Relaxed structures from a DFT study of Hf5Al3 (P63/mcm)

They can include metastable forms and reference structures, such as a clean host or a free molecule. Learned potentials proposed many of the starting structures, and made any amorphous part.

A crystal (Hf5Al3), relaxed in rev-vdW-DF2:
{"group": "P6_3/mcm", "cell": {"a": 8.088, "c": 5.647}, "sites": [["Al", "6g", 0, 0.3967, 0.25], ["Hf", "4d", "1/3", "2/3", 0], ["Hf", "6g", 0, 0.2366, 0.75]]}
